Relaxed structures: amorphous Fe60B25Nb15

A learned potential made each cell by melting and quenching, and DFT then relaxed it at 0 K.

A cell of the glass, with its volume free (25 B, 60 Fe and 15 Nb atoms), relaxed in r2SCAN:
100
Lattice="10.3706 0 0 0 10.3706 0 0 0 10.3706" pbc="T T T"
Fe 3.424 3.411 0.031
Nb 7.622 3.331 0.137
B 8.776 7.051 0.371
Fe 7.389 0.495 0.606
B 3.575 5.262 0.899
Fe 4.822 6.918 0.871
B 3.437 8.992 0.89
Fe 1.604 4.912 1.233
Fe 7.081 6.03 1.173
Fe 2.507 7.204 1.15
Fe 5.253 10.06 1.161
B 3.976 1.752 1.314
Fe 5.364 4.407 1.297
Nb 1.499 1.996 1.409
Fe 0.245 7.483 1.445
Fe 1.446 9.693 1.524
B 3.267 0.183 1.721
Nb 9.479 5.391 1.907
Fe 9.293 0.414 2.121
Fe 9.637 2.869 2.085
Fe 5.823 2.241 2.208
B 7.856 1.853 2.295
Fe 8.354 8.175 2.288
Fe 3.439 3.503 2.561
Fe 5.899 8.029 2.628
B 5.693 6.008 2.675
Fe 7.552 3.809 2.825
B 1.417 6.354 2.806
Fe 3.631 5.964 2.862
B 10.326 9.045 2.891
B 1.46 8.128 3.077
Nb 6.617 0.069 3.406
Fe 3.895 1.239 3.359
Nb 3.609 9.03 3.457
Fe 0.764 0.623 3.607
B 0.425 2.74 3.733
Fe 1.484 4.5 3.698
Fe 7.512 5.986 3.727
B 2.104 2.328 3.832
Fe 5.429 4.372 3.839
Fe 10.119 7.118 3.895
Fe 9.011 9.709 4.336
Fe 7.327 8.092 4.627
Nb 8.844 1.939 4.69
Fe 5.145 6.862 4.72
Fe 2.367 6.952 4.713
B 7.327 4.188 4.837
Fe 6.236 2.312 4.919
B 3.764 5.298 4.915
B 5.497 8.967 4.978
Fe 9.584 4.603 5.071
B 8.811 6.663 5.204
Fe 2.411 0.625 5.301
Nb 3.717 3.023 5.342
Nb 0.902 8.989 5.452
Fe 4.778 0.417 5.721
Fe 1.111 2.745 5.721
Fe 7.089 0.001 6.003
Fe 1.94 5.048 6.01
Fe 5.662 4.701 6.208
Fe 3.68 8.587 6.163
B 7.896 3.555 6.308
B 9.132 0.022 6.394
Fe 8.758 8.36 6.385
Fe 7.571 5.887 6.456
B 9.636 3.15 6.696
Fe 10.136 6.413 6.81
Fe 3.977 6.208 6.925
Nb 6.219 8.073 7.144
Fe 0.316 1.04 7.265
Fe 3.191 1.493 7.272
Fe 8.317 1.763 7.432
Nb 5.897 2.566 7.554
Fe 1.898 7.244 7.576
Fe 2.181 9.842 7.659
Fe 0.68 4.423 7.825
Fe 3.203 4.05 7.874
Fe 0 8.783 7.992
Fe 8.583 4.537 8.1
Fe 8.081 9.936 8.315
B 9.852 2.761 8.401
Fe 8.429 7.19 8.545
Fe 5.641 10.368 8.569
B 3.991 2.392 8.82
Fe 1.567 2.295 8.913
Nb 5.988 5.579 8.979
Nb 4.094 8.156 9.002
B 7.245 1.372 9.143
Fe 2.91 5.92 9.43
B 0.942 0.248 9.59
B 1.698 4.279 9.624
Fe 0.254 6.313 9.569
Fe 1.675 8.541 9.758
Nb 3.223 0.473 9.86
Fe 9.542 1.413 9.976
B 8.462 5.483 9.986
Fe 5.464 2.002 10.192
Fe 10.15 3.849 10.152
Nb 6.765 8.33 10.186
Nb 9.535 9.182 10.361

A cell of the glass, with its volume free (25 B, 60 Fe and 15 Nb atoms), relaxed in r2SCAN:
100
Lattice="10.3714 0 0 0 10.3714 0 0 0 10.3714" pbc="T T T"
Fe 7.321 1.967 0.169
Fe 5.752 7.994 0.214
Fe 0.865 4.86 0.337
Fe 8.086 7.854 0.497
Fe 3.582 4.387 0.587
B 2.538 6.209 0.579
B 9.965 7.314 0.638
Nb 3.204 8.543 0.723
Fe 5.652 0.016 0.836
Fe 2.439 0.554 0.768
Fe 0.432 9.304 0.864
Fe 4.579 2.211 0.964
B 5.37 5.476 1.043
Fe 8.297 0.079 1.421
Fe 6.815 4.034 1.538
Fe 8.971 5.66 1.615
B 6.893 8.865 1.733
Nb 1.925 2.74 1.95
Fe 9.104 2.768 1.906
Fe 3.997 6.569 2.038
B 2.367 5.149 2.096
B 5.16 8.66 2.104
Fe 6.596 1.838 2.442
Nb 1.182 7.238 2.359
B 2.04 9.615 2.414
Fe 0.371 0.636 2.519
Fe 9.011 8.449 2.577
Fe 4.103 0.383 2.664
Fe 4.654 4.377 2.921
Nb 6.526 6.786 2.881
Fe 0.386 4.747 2.966
B 4.167 2.396 3.274
Fe 6.446 9.701 3.519
B 8.256 2.034 3.689
Fe 10.337 2.581 3.899
Nb 3.666 8.493 3.888
Nb 7.819 4.235 3.984
Fe 9.167 6.32 3.997
Fe 8.759 0.192 4.129
Fe 2.341 3.512 4.105
Fe 2.638 5.8 4.125
B 4.586 6.393 4.154
Fe 1.129 9.487 4.22
B 10.196 8.073 4.495
B 0.761 6.536 4.552
B 4.252 3.35 4.844
Fe 8.112 8.275 4.85
B 0.3 0.825 4.873
Nb 6.1 1.892 4.871
Nb 3.259 1.208 5.127
B 5.103 9.99 5.106
Fe 5.583 4.957 5.186
B 7.384 6.367 5.299
Fe 0.289 4.565 5.426
Fe 5.787 7.79 5.48
B 1.706 6.027 5.903
Nb 8.875 2.228 6.046
Fe 1.032 2.441 6.016
Fe 1.623 8.084 6.123
Fe 7.187 10.119 6.118
B 6.916 3.586 6.292
Fe 2.771 4.235 6.256
Fe 3.801 6.526 6.265
Fe 9.887 6.911 6.26
Fe 1.56 0.22 6.454
Fe 8.515 5.01 6.5
Fe 3.646 9.146 6.498
Nb 9.72 9.664 6.655
Fe 5.233 0.439 7.012
Fe 4.889 3.247 7.075
B 6.753 1.887 7.153
Fe 7.86 7.739 7.165
B 3.328 0.436 7.626
Nb 6.207 5.685 7.583
Fe 2.667 2.292 7.68
B 0.343 1.443 7.829
Fe 1.192 5.824 7.794
Fe 5.469 8.12 7.884
B 0.425 7.862 7.952
Fe 0.129 3.598 8.137
Fe 7.508 3.544 8.306
Fe 2.902 7.65 8.308
Fe 8.527 1.381 8.369
Fe 3.103 4.711 8.606
Nb 1.55 9.943 8.815
Nb 9.185 6.088 8.929
Fe 5.615 1.673 8.976
Nb 7.113 9.829 9.032
B 7.149 7.41 9.071
Fe 4.328 9.745 9.118
B 3.968 2.919 9.269
Fe 9.477 8.855 9.298
B 3.453 1.202 9.382
Fe 4.426 6.408 9.645
Fe 5.601 4.062 9.697
Fe 1.959 2.627 9.831
Fe 1.181 7.275 9.828
Fe 8.881 3.843 10.179
Nb 10.165 1.411 10.264
Fe 7.051 5.757 10.306

A cell of the glass, with its volume free (25 B, 60 Fe and 15 Nb atoms), relaxed in r2SCAN:
100
Lattice="10.3605 0 0 0 10.3605 0 0 0 10.3605" pbc="T T T"
B 6.459 1.095 0.078
Fe 1.379 1.395 0.071
Fe 6.853 6.081 0.067
Fe 2.032 6.882 0.188
Nb 4.115 1.597 0.429
Fe 0.739 9.413 0.455
Fe 4.409 5.694 0.617
Nb 2.047 4.083 0.846
Fe 8.92 5.167 0.979
B 5.657 7.387 1.05
Fe 5.579 9.553 1.082
Fe 10.173 7.219 1.16
B 7.652 10.308 1.152
Fe 9.746 2.966 1.381
Fe 3.709 7.899 1.596
Fe 7.728 7.815 1.655
Fe 4.68 3.622 1.81
B 1.238 2.115 1.923
B 1.598 8.094 1.896
Fe 9.68 0.592 2.026
Nb 7.198 2.063 2.1
Nb 6.627 5.349 2.335
Nb 2.264 10.333 2.299
Fe 1.361 6.119 2.546
B 9.152 6.34 2.718
B 4.466 9.425 2.887
Fe 4.829 1.095 2.981
Fe 2.944 2.648 3.091
Fe 0.78 3.776 3.236
Fe 5.562 7.605 3.227
Nb 10.087 8.611 3.276
B 9.282 2.254 3.493
Fe 8.709 4.313 3.543
Nb 3.87 5.343 3.509
Nb 7.186 9.825 3.455
Fe 0.802 1.367 3.779
Fe 5.733 3.171 3.884
Nb 2.641 8.121 4.029
Fe 7.927 6.959 4.216
Fe 0.048 6.008 4.521
B 1.236 9.88 4.65
Fe 3.08 0.645 4.729
Fe 9.328 0.404 4.799
B 5.576 1.17 4.839
Fe 4.899 9.506 4.844
Fe 6.404 5.241 4.853
Fe 7.755 2.396 5.048
B 1.942 2.472 5.001
Fe 2.122 4.553 5.074
B 6.47 8.247 5.159
Fe 4.028 2.769 5.367
Fe 10.297 3.107 5.495
Fe 4.715 7.183 5.497
Fe 8.344 8.696 5.785
Fe 6.951 0.185 6.04
Fe 8.58 4.826 5.968
B 9.129 6.881 5.974
Fe 0.435 8.35 6.028
Fe 2.516 6.618 6.105
B 5.986 2.075 6.248
Fe 1.011 0.903 6.336
Fe 4.511 4.914 6.333
Fe 2.587 9.313 6.406
B 9.632 10.022 6.711
Fe 4.519 0.58 6.778
Fe 7.016 6.639 6.79
Fe 2.294 2.991 6.977
Nb 0.441 5.581 7.044
Fe 8.969 1.667 7.05
Fe 6.82 3.784 7.065
Fe 5.617 8.701 7.157
B 3.628 7.751 7.42
B 4.878 6.641 7.506
Nb 4.593 2.762 8.039
Fe 9.293 7.657 7.952
Fe 8.037 9.746 8.009
B 3.684 9.316 8.16
Fe 6.78 1.453 8.255
Fe 2.587 0.829 8.373
Fe 1.785 7.989 8.388
B 8.27 3.082 8.459
Nb 2.894 5.277 8.516
Fe 0.292 9.995 8.496
Nb 0.404 3.049 8.553
Fe 8.273 5.274 8.575
Fe 5.568 5.249 8.691
Fe 6.909 7.932 9.126
Fe 5.202 10.277 9.088
B 2.674 2.918 9.303
Fe 4.464 7.599 9.45
Fe 0.173 5.611 9.557
B 0.124 7.761 9.59
B 7.127 9.98 9.826
Nb 8.859 1.296 9.928
B 9.035 3.745 9.866
B 8.797 6.895 9.939
B 4.111 3.838 10.038
Nb 6.616 3.475 10.175
Fe 3.02 9.522 10.161
Fe 8.883 8.981 10.31

A cell of the glass, with its volume free (25 B, 60 Fe and 15 Nb atoms), relaxed in r2SCAN:
100
Lattice="10.3392 0 0 0 10.3392 0 0 0 10.3392" pbc="T T T"
Fe 8.641 4.284 0.064
Fe 2.544 9.811 0.11
Fe 9.391 6.901 0.249
B 0.844 0.711 0.473
Fe 0.497 2.746 0.666
B 2.286 3.925 0.741
B 1.064 7.037 0.823
Fe 2.751 1.729 0.86
Fe 7.072 7.752 0.944
Fe 4.894 0.687 1.049
Fe 6.133 4.902 0.996
Fe 0.356 9.101 1.008
Fe 4.431 8.476 1.14
Fe 4.303 3.408 1.342
Fe 6.514 2.233 1.431
Fe 9.32 0.969 1.502
Fe 7.119 10.105 1.477
Fe 0.418 4.997 1.643
Nb 3.033 6.008 1.673
B 8.854 8.506 1.665
B 3.421 10.181 2.106
Nb 8.411 3.347 2.33
Fe 8.147 5.969 2.255
Fe 2.246 8.452 2.27
Fe 5.558 6.687 2.56
Nb 1.402 0.78 2.805
B 0.149 2.763 2.807
Fe 0.097 7.195 2.913
Fe 5.266 9.446 3.071
Nb 2.312 3.55 3.201
B 3.902 7.737 3.25
Fe 9.489 9.775 3.276
Fe 4.33 1.533 3.43
Fe 7.083 1.113 3.538
B 9.345 1.484 3.557
Nb 5.882 3.94 3.602
Nb 7.541 8.372 3.659
B 1.534 5.701 3.801
B 0.978 9.065 3.776
Fe 10.139 4.595 3.937
B 8.082 4.788 4.148
Fe 3.859 5.695 4.116
B 8.942 6.399 4.258
Fe 3.19 9.801 4.269
Fe 6.748 6.204 4.649
B 2.448 1.59 4.761
Fe 0.383 2.308 4.874
Fe 8.41 2.855 4.97
Fe 5.033 7.726 5.037
B 0.256 6.207 5.078
Nb 2.183 7.627 5.075
Fe 9.892 8.294 5.201
Fe 3.797 3.25 5.316
Fe 5.789 10.096 5.315
Fe 1.06 0.007 5.56
Fe 6.106 2.193 5.641
Nb 8.444 0.417 5.693
Fe 2.028 5.026 5.841
Fe 4.877 5.104 6.12
Fe 7.279 8.317 6.133
B 3.834 8.88 6.13
Fe 7.226 4.476 6.154
Fe 8.63 6.456 6.333
Nb 3.798 0.804 6.51
Fe 9.986 4.289 6.455
B 6.167 6.662 6.723
B 9.772 2.019 6.837
Nb 1.745 2.691 6.881
B 0.933 8.817 6.991
Fe 0.637 6.74 7.103
Fe 9.32 8.948 7.425
Nb 3.668 6.756 7.546
Fe 5.327 8.834 7.52
Fe 4.767 2.953 7.555
B 3.239 4.439 7.571
Fe 7.842 2.835 7.655
Fe 2.703 9.133 7.84
B 7.351 9.503 7.801
Fe 6.405 0.934 7.884
B 8.855 0.909 7.978
Fe 8.83 5.294 8.406
Nb 0.808 0.587 8.5
Nb 6.273 4.971 8.498
B 9.469 7.189 8.479
Fe 7.423 7.446 8.526
Fe 10.096 3.089 8.673
Fe 4.219 0.653 9.08
Fe 0.781 8.136 9.121
Fe 2.768 2.873 9.166
Nb 1.181 5.237 9.338
B 4.159 8.705 9.282
Fe 5.594 2.751 9.696
Fe 3.899 4.851 9.653
Fe 6.098 9.296 9.67
Nb 8.686 9.605 9.777
Fe 8.31 1.92 9.9
B 6.47 0.897 10.038
Fe 5.274 6.865 9.953
Fe 2.776 7.395 9.957
B 7.479 6.048 10.197
